Relaxed crystal structures

LiLa2RuO6 (R-3), relaxed in r2SCAN:
{"group": "R-3", "cell": {"a": 5.61, "c": 13.284}, "sites": [["La", "6c", 0, 0, 0.2493], ["Li", "3a", 0, 0, 0], ["Ru", "3b", 0, 0, 0.5], ["O", "18f", 0.0133, 0.4348, 0.2491]]}

LiLa2OsO6 (R-3), relaxed in r2SCAN:
{"group": "R-3", "cell": {"a": 5.639, "c": 13.327}, "sites": [["La", "6c", 0, 0, 0.2493], ["Li", "3a", 0, 0, 0], ["Os", "3b", 0, 0, 0.5], ["O", "18f", 0.0127, 0.4316, 0.249]]}

La2CoPtO6 (R-3), relaxed in r2SCAN:
{"group": "R-3", "cell": {"a": 5.69, "c": 13.31}, "sites": [["La", "6c", 0, 0, 0.2499], ["Pt", "3a", 0, 0, 0], ["Co", "3b", 0, 0, 0.5], ["O", "18f", 0.0007, 0.4185, 0.2512]]}

La2AlMoO6 (R-3), relaxed in r2SCAN:
{"group": "R-3", "cell": {"a": 5.61, "c": 13.308}, "sites": [["La", "6c", 0, 0, 0.2483], ["Al", "3a", 0, 0, 0], ["Mo", "3b", 0, 0, 0.5], ["O", "18f", -0.0203, 0.4199, 0.252]]}

La2ScMoO6 (R-3), relaxed in r2SCAN:
{"group": "R-3", "cell": {"a": 5.792, "c": 13.677}, "sites": [["La", "6c", 0, 0, 0.2509], ["Sc", "3a", 0, 0, 0], ["Mo", "3b", 0, 0, 0.5], ["O", "18f", -0.003, 0.4087, 0.2495]]}

La2CuCoO6 (R-3), relaxed in r2SCAN:
{"group": "R-3", "cell": {"a": 5.487, "c": 13.088}, "sites": [["La", "6c", 0, 0, 0.2496], ["Co", "3a", 0, 0, 0], ["Cu", "3b", 0, 0, 0.5], ["O", "18f", -0.0082, 0.4364, 0.2514]]}

La2AgGaO6 (R-3), relaxed in r2SCAN:
{"group": "R-3", "cell": {"a": 5.751, "c": 13.42}, "sites": [["La", "6c", 0, 0, 0.247], ["Ga", "3a", 0, 0, 0], ["Ag", "3b", 0, 0, 0.5], ["O", "18f", -0.021, 0.4022, 0.2514]]}

La2CoGeO6 (P21/c), relaxed in r2SCAN:
{"group": "P2_1/c", "cell": {"a": 5.548, "b": 5.494, "c": 9.55, "beta": 125.1}, "sites": [["La", "4e", 0.2538, 0.026, 0.7495], ["Co", "2a", 0, 0, 0], ["Ge", "2d", 0.5, 0, 0.5], ["O", "4e", 0.1911, 0.0103, 0.2623], ["O", "4e", 0.2733, 0.7115, 0.0385], ["O", "4e", 0.3295, 0.2307, 0.0385]]}

TlLa2CuO6 (R-3), relaxed in r2SCAN:
{"group": "R-3", "cell": {"a": 5.856, "c": 13.535}, "sites": [["La", "6c", 0, 0, 0.2595], ["Tl", "3a", 0, 0, 0], ["Cu", "3b", 0, 0, 0.5], ["O", "18f", 0.03, 0.4201, 0.2503]]}

La2FeGaO6 (R-3), relaxed in r2SCAN:
{"group": "R-3", "cell": {"a": 5.568, "c": 13.4}, "sites": [["La", "6c", 0, 0, 0.2496], ["Ga", "3a", 0, 0, 0], ["Fe", "3b", 0, 0, 0.5], ["O", "18f", -0.0033, 0.4318, 0.2504]]}

La2ZnCoO6 (R-3), relaxed in r2SCAN:
{"group": "R-3", "cell": {"a": 5.516, "c": 13.168}, "sites": [["La", "6c", 0, 0, 0.2509], ["Zn", "3a", 0, 0, 0], ["Co", "3b", 0, 0, 0.5], ["O", "18f", 0.0169, 0.4499, 0.2478]]}

La2TiVO6 (R-3), relaxed in HSE06:
{"group": "R-3", "cell": {"a": 5.624, "c": 13.396}, "sites": [["La", "6c", 0, 0, 0.25], ["Ti", "3a", 0, 0, 0], ["V", "3b", 0, 0, 0.5], ["O", "18f", -0.0147, 0.4181, 0.2514]]}
